Relaxed structures: Cmc21 WP2(111) on P-3m1 SrMg2As2(0001)

2 cells of WP2(111) on 4 of SrMg2As2(0001), with [11-2] along [1-100]; the film is strained by +0.6% and −1.3% in the plane and +0.1% along its normal. The learned potential PET-MAD placed the film on the substrate, for up to three pairs of terminations. DFT then relaxed up to 6 Å on each side of the interface, with the rest of the substrate held and the rest of the film rigid, and the same atoms of each slab alone.

The interface (24 As, 24 Mg, 40 P, 12 Sr and 20 W atoms), relaxed in r2SCAN+rVV10:
120
Lattice="0 7.6245 0 -8.804 0 0 0 0 48" pbc="T T F"
Mg -6.607 1.274 7.253
Mg -2.205 1.274 7.253
Mg -4.406 5.087 7.253
Mg -0.004 5.087 7.253
As -4.405 2.544 7.839
As -0.003 2.544 7.839
As -6.606 6.356 7.839
As -2.204 6.356 7.839
Sr -8.803 0.004 9.85
Sr -4.401 0.004 9.85
Sr -6.602 3.816 9.85
Sr -2.2 3.816 9.85
As -6.603 1.271 11.769
As -2.201 1.271 11.769
As -4.402 5.083 11.769
As 0 5.083 11.769
Mg -4.402 2.542 12.575
Mg 0 2.542 12.575
Mg -6.603 6.354 12.575
Mg -2.201 6.354 12.575
Mg -6.603 1.271 14.474
Mg -2.201 1.271 14.474
Mg -4.402 5.083 14.474
Mg 0 5.083 14.474
As -4.402 2.542 15.281
As 0 2.542 15.281
As -6.603 6.354 15.281
As -2.201 6.354 15.281
Sr -4.402 0 17.219
Sr 0 0 17.219
Sr -6.603 3.812 17.219
Sr -2.201 3.812 17.219
As -6.603 1.271 19.158
As -2.201 1.271 19.158
As -4.402 5.083 19.158
As 0 5.083 19.158
Mg -4.402 2.542 19.964
Mg 0 2.542 19.964
Mg -6.603 6.354 19.964
Mg -2.201 6.354 19.964
Mg -6.603 1.271 21.863
Mg -2.201 1.271 21.863
Mg -4.402 5.083 21.863
Mg 0 5.083 21.863
As -4.386 2.548 22.651
As -0.013 2.55 22.684
As -2.182 6.346 22.683
As -6.621 6.359 22.655
Sr -4.369 0.009 24.559
Sr -0.03 0.031 24.57
Sr -6.583 3.849 24.572
Sr -2.195 3.779 24.675
As -6.616 1.286 26.201
As -4.356 5.069 26.301
As -2.35 1.378 26.803
As -8.685 5.325 27.127
Mg -6.204 6.566 27.338
Mg -4.748 2.697 27.431
Mg -8.687 1.78 27.584
Mg -2.429 6.411 27.578
P -0.279 3.893 29.009
P -4.676 0.085 29.112
W -3.03 1.668 29.526
W -7.544 5.54 29.635
P -5.18 5.045 29.944
P -6.674 0.191 30.045
P -2.292 3.987 29.958
P -0.731 1.161 30.08
W -7.57 2.507 30.316
P -5.079 2.89 30.344
W -3.19 6.32 30.367
P -0.722 6.676 30.474
P -3.132 0.758 31.752
P -7.537 4.556 31.762
W -1.401 2.462 32.042
W -5.806 6.266 32.048
P -7.876 1.806 32.606
P -3.49 5.603 32.643
P -4.963 0.815 32.867
W -5.834 3.161 32.882
P -0.551 4.631 32.878
W -1.445 6.978 32.895
P -3.41 3.512 33.1
P -7.815 7.335 33.106
P -1.434 1.389 34.297
P -5.839 5.188 34.295
W -8.523 3.103 34.665
W -4.121 6.915 34.665
P -6.197 2.443 35.239
P -1.795 6.255 35.239
P -3.238 1.456 35.47
W -4.141 3.781 35.484
P -7.64 5.269 35.47
W -8.543 7.594 35.484
P -6.115 0.356 35.723
P -1.713 4.168 35.723
P -8.569 2.01 36.897
P -4.167 5.822 36.897
W -6.843 3.727 37.255
W -2.441 7.539 37.255
P -4.53 3.054 37.825
P -0.128 6.867 37.825
W -6.905 0.609 38.08
P -1.575 2.091 38.07
W -2.504 4.422 38.08
P -5.977 5.904 38.07
P -4.451 0.944 38.261
P -0.049 4.756 38.261
P -6.892 2.679 39.636
P -2.49 6.491 39.636
W -0.798 0.6 39.791
W -5.2 4.412 39.791
W -5.153 1.19 40.439
W -0.751 5.002 40.439
P -2.899 3.77 40.528
P -7.301 7.582 40.528
P -0.007 2.761 40.648
P -4.409 6.574 40.648
P -2.789 1.601 40.826
P -7.191 5.413 40.826

The strained slab of Cmc21 WP2(111) alone (40 P and 20 W atoms), relaxed in r2SCAN+rVV10:
60
Lattice="0 7.6245 0 -8.804 0 0 0 0 25.6" pbc="T T F"
P -4.648 0.112 6.871
P -0.246 3.924 6.871
W -3.152 1.731 7.565
W -7.554 5.543 7.565
P -6.668 0.177 7.836
P -0.797 1.253 7.834
P -2.266 3.99 7.836
P -5.199 5.065 7.834
W -7.604 2.557 8.207
W -3.202 6.369 8.207
P -5.125 2.936 8.312
P -0.723 6.748 8.312
P -3.187 0.788 9.641
P -7.589 4.601 9.641
W -1.42 2.494 9.938
W -5.822 6.306 9.938
P -7.921 1.83 10.493
P -3.519 5.642 10.493
P -5.004 0.845 10.768
W -5.877 3.198 10.768
P -0.602 4.657 10.768
W -1.475 7.01 10.768
P -3.438 3.548 10.989
P -7.84 7.36 10.989
P -1.468 1.41 12.175
P -5.87 5.222 12.175
W -8.556 3.131 12.546
W -4.154 6.943 12.546
P -6.23 2.471 13.12
P -1.828 6.283 13.12
P -3.271 1.484 13.351
W -4.174 3.809 13.364
P -7.673 5.296 13.351
W -8.576 7.621 13.364
P -6.148 0.383 13.604
P -1.746 4.196 13.604
P -8.602 2.038 14.778
P -4.2 5.85 14.778
W -6.876 3.755 15.136
W -2.474 7.567 15.136
P -4.563 3.082 15.705
P -0.161 6.894 15.705
W -6.939 0.637 15.961
P -1.608 2.119 15.95
W -2.537 4.449 15.961
P -6.01 5.931 15.95
P -4.484 0.971 16.141
P -0.082 4.784 16.141
P -6.925 2.706 17.517
P -2.523 6.519 17.517
W -0.831 0.627 17.672
W -5.233 4.44 17.672
W -5.186 1.218 18.32
W -0.784 5.03 18.32
P -2.932 3.797 18.408
P -7.334 7.61 18.408
P -0.04 2.789 18.528
P -4.442 6.601 18.528
P -2.822 1.628 18.707
P -7.224 5.441 18.707
